Relaxed structures: P-31m CdAs2O6(10-12) on Pnma Mg2SiO4(010)

1 cell of CdAs2O6(10-12) on 1 of Mg2SiO4(010), with [1-210] along [001]; the film is strained by +4.2% and −2.2% in the plane and −0.9% along its normal. The learned potential PET-MAD placed the film on the substrate, for up to three pairs of terminations. DFT then relaxed up to 6 Å on each side of the interface, with the rest of the substrate held and the rest of the film rigid, and the same atoms of each slab alone.

The interface (18 As, 9 Cd, 28 Mg, 110 O and 14 Si atoms), relaxed in r2SCAN+rVV10:
179
Lattice="4.7394 0 0 0 10.1157 0 0 0 53.76" pbc="T T F"
O 1.062 3.768 6.897
Mg 2.086 5.651 7.043
O 1.823 7.704 7.201
O 1.594 0.414 8.003
Si 0.249 4.173 8.223
O 3.362 4.26 8.159
Si 2.214 9.009 8.158
Mg 2.242 2.263 8.292
O 3.809 9.069 8.284
O 0.855 5.669 8.528
Mg 0.11 7.458 8.619
Mg 0.117 0.087 9.536
O 0.948 3.333 9.469
O 1.416 8.575 9.59
Mg 2.311 5 9.816
O 3.425 1.701 9.905
O 3.618 6.706 10.001
Si 2.749 0.947 11.203
O 1.131 0.96 11.189
Mg 0.035 2.769 11.24
O 3.674 4.487 11.241
Mg 2.36 7.91 11.229
O 3.479 9.595 11.22
O 1.244 5.959 11.272
Si 4.374 5.991 11.258
O 3.432 1.654 12.537
O 3.677 6.712 12.537
Mg 0 0 12.724
Mg 2.37 5.058 12.724
O 1.063 3.404 12.911
O 1.307 8.461 12.911
O 1.316 0.549 14.209
Mg 2.41 2.262 14.209
Si 0.347 4.107 14.209
O 3.471 4.131 14.209
O 1.053 5.607 14.209
Mg 4.699 7.32 14.209
Si 2.022 9.165 14.209
O 3.638 9.189 14.209
O 1.063 3.404 15.508
O 1.307 8.461 15.508
Mg 0 0 15.695
Mg 2.37 5.058 15.695
O 3.432 1.654 15.881
O 3.677 6.712 15.881
O 1.101 0.926 17.18
Si 2.717 0.951 17.18
Mg 0.041 2.796 17.18
O 3.686 4.509 17.18
O 1.268 5.984 17.18
Si 4.392 6.009 17.18
Mg 2.329 7.854 17.18
O 3.423 9.567 17.18
O 3.432 1.654 18.478
O 3.677 6.712 18.478
Mg 0 0 18.665
Mg 2.37 5.058 18.665
O 1.063 3.404 18.852
O 1.307 8.461 18.852
O 1.316 0.549 20.15
Mg 2.41 2.262 20.15
Si 0.347 4.107 20.15
O 3.471 4.131 20.15
O 1.053 5.607 20.15
Mg 4.699 7.32 20.15
Si 2.022 9.165 20.15
O 3.638 9.189 20.15
O 1.063 3.404 21.448
O 1.307 8.461 21.448
Mg 0 0 21.635
Mg 2.37 5.058 21.635
O 3.432 1.654 21.822
O 3.677 6.712 21.822
O 1.104 0.933 23.132
Si 2.716 0.945 23.115
Mg 0.041 2.79 23.099
O 3.684 4.507 23.115
O 1.263 5.999 23.123
Si 4.389 6.007 23.115
O 3.417 9.569 23.14
Mg 2.298 7.879 23.172
O 3.454 1.684 24.39
O 3.68 6.675 24.436
Mg 2.378 5.084 24.591
O 1.075 3.479 24.745
Mg 4.68 10.107 24.725
O 1.248 8.449 24.866
Mg 2.305 2.293 25.878
O 1.387 0.611 26.036
Si 0.418 4.124 26.113
O 1.142 5.606 26.144
Mg 4.675 7.322 26.108
O 3.555 9.07 26.099
Si 1.974 9.233 26.131
O 3.535 4.11 26.151
O 1.116 3.259 27.302
O 1.13 8.463 27.385
Mg 2.62 5.189 27.579
O 3.994 6.614 28.007
As 0.234 9.182 28.735
O 1.012 0.489 29.031
O 1.431 5.503 29.031
O 3.34 9.321 28.953
Cd 0.141 2.489 29.151
O 3.746 4.577 29.47
As 4.649 6.248 29.596
O 0.672 7.937 29.91
O 1.785 3.275 30.385
As 2.314 5.024 30.581
O 3.233 6.614 30.675
O 3.907 1.899 31.106
Cd 2.504 8.901 31.067
O 0.813 5.705 31.257
O 1.58 0.955 31.656
As 2.424 2.562 31.93
O 2.988 4.329 32.119
O 4.201 9.681 32.369
As 0.079 1.296 32.595
O 0.941 2.893 32.906
O 1.561 8.257 33.145
Cd 0.058 5.131 33.278
O 3.341 1.995 33.403
O 3.93 7.324 33.661
As 0.068 8.938 33.945
O 0.676 0.564 34.146
O 1.843 5.904 34.46
As 2.451 7.644 34.661
O 3.328 9.258 34.943
O 3.929 4.475 35.248
Cd 2.446 1.341 35.347
O 0.958 8.323 35.446
O 1.56 3.543 35.752
As 2.438 5.158 36.035
O 3.046 6.899 36.236
O 4.213 2.123 36.55
As 0.082 3.864 36.751
O 0.958 5.478 37.033
O 1.559 0.695 37.338
Cd 0.076 7.677 37.437
O 3.328 4.543 37.536
O 3.93 9.878 37.842
As 0.068 1.377 38.126
O 0.676 3.118 38.326
O 1.843 8.458 38.64
As 2.451 0.084 38.841
O 3.328 1.698 39.123
O 3.929 7.03 39.428
Cd 2.446 3.896 39.528
O 0.958 0.762 39.626
O 1.56 6.098 39.932
As 2.438 7.712 40.216
O 3.046 9.454 40.416
O 4.213 4.678 40.73
As 0.082 6.419 40.932
O 0.958 8.033 41.214
O 1.58 3.268 41.537
Cd 0.1 0.143 41.662
O 3.338 7.125 41.705
O 3.935 2.367 42.052
As 0.082 3.955 42.297
O 0.679 5.695 42.485
O 1.87 0.974 42.915
As 2.448 2.675 43.058
O 3.348 4.316 43.348
Cd 2.39 6.696 43.635
O 3.97 9.753 43.661
O 0.943 3.393 43.813
O 1.587 8.791 44.155
As 2.492 0.251 44.539
O 3.068 2.063 44.671
O 4.23 7.374 44.771
As 0.123 9.152 45.187
O 1.644 5.739 45.444
O 1.022 0.568 45.506
Cd 4.245 3.734 45.523
O 3.392 9.746 45.977
As 0.355 6.573 46.084
O 0.707 8.152 46.703
O 4.173 5.415 46.874

The strained slab of P-31m CdAs2O6(10-12) alone (18 As, 9 Cd and 54 O atoms), relaxed in r2SCAN+rVV10:
81
Lattice="4.7394 0 0 0 10.1157 0 0 0 32" pbc="T T F"
O 0.74 9.936 6.583
O 4.205 7.205 6.746
As 4.551 8.784 7.369
O 1.512 5.606 7.467
Cd 0.65 1.515 7.917
O 3.88 4.671 7.927
O 3.256 9.625 7.997
As 0.042 6.2 8.256
O 0.659 7.986 8.692
O 1.842 3.176 8.765
As 2.412 4.987 8.901
O 3.31 6.561 9.281
O 3.957 1.842 9.622
O 0.932 5.6 9.78
Cd 2.509 8.664 9.807
O 1.556 0.925 10.086
As 2.458 2.562 10.38
O 3.035 4.259 10.523
O 4.224 9.659 10.953
As 0.083 1.282 11.138
O 0.972 2.867 11.386
O 1.562 8.226 11.733
Cd 0.06 5.095 11.778
O 3.328 1.968 11.9
O 3.941 7.319 12.223
As 0.079 8.934 12.507
O 0.687 0.559 12.708
O 1.854 5.899 13.022
As 2.462 7.64 13.223
O 3.339 9.254 13.505
O 3.94 4.471 13.81
Cd 2.457 1.337 13.909
O 0.97 8.319 14.008
O 1.571 3.539 14.314
As 2.449 5.153 14.598
O 3.057 6.895 14.798
O 4.224 2.119 15.112
As 0.093 3.86 15.313
O 0.969 5.474 15.595
O 1.57 0.69 15.9
Cd 0.087 7.673 16
O 3.339 4.538 16.098
O 3.941 9.874 16.404
As 0.079 1.373 16.688
O 0.687 3.114 16.888
O 1.854 8.454 17.202
As 2.462 0.079 17.404
O 3.339 1.693 17.685
O 3.94 7.026 17.991
Cd 2.457 3.892 18.09
O 0.97 0.758 18.188
O 1.571 6.094 18.494
As 2.449 7.708 18.778
O 3.057 9.449 18.979
O 4.224 4.674 19.293
As 0.093 6.415 19.494
O 0.969 8.028 19.776
O 1.591 3.263 20.099
Cd 0.111 0.139 20.224
O 3.349 7.121 20.267
O 3.946 2.363 20.614
As 0.093 3.95 20.859
O 0.691 5.691 21.047
O 1.881 0.97 21.477
As 2.46 2.671 21.62
O 3.359 4.312 21.91
Cd 2.401 6.692 22.197
O 3.981 9.749 22.223
O 0.954 3.389 22.375
O 1.598 8.786 22.717
As 2.503 0.247 23.101
O 3.079 2.059 23.233
O 4.241 7.37 23.333
As 0.134 9.148 23.749
O 1.655 5.735 24.006
O 1.034 0.564 24.068
Cd 4.256 3.73 24.085
O 3.403 9.742 24.539
As 0.366 6.569 24.646
O 0.718 8.148 25.265
O 4.184 5.411 25.437
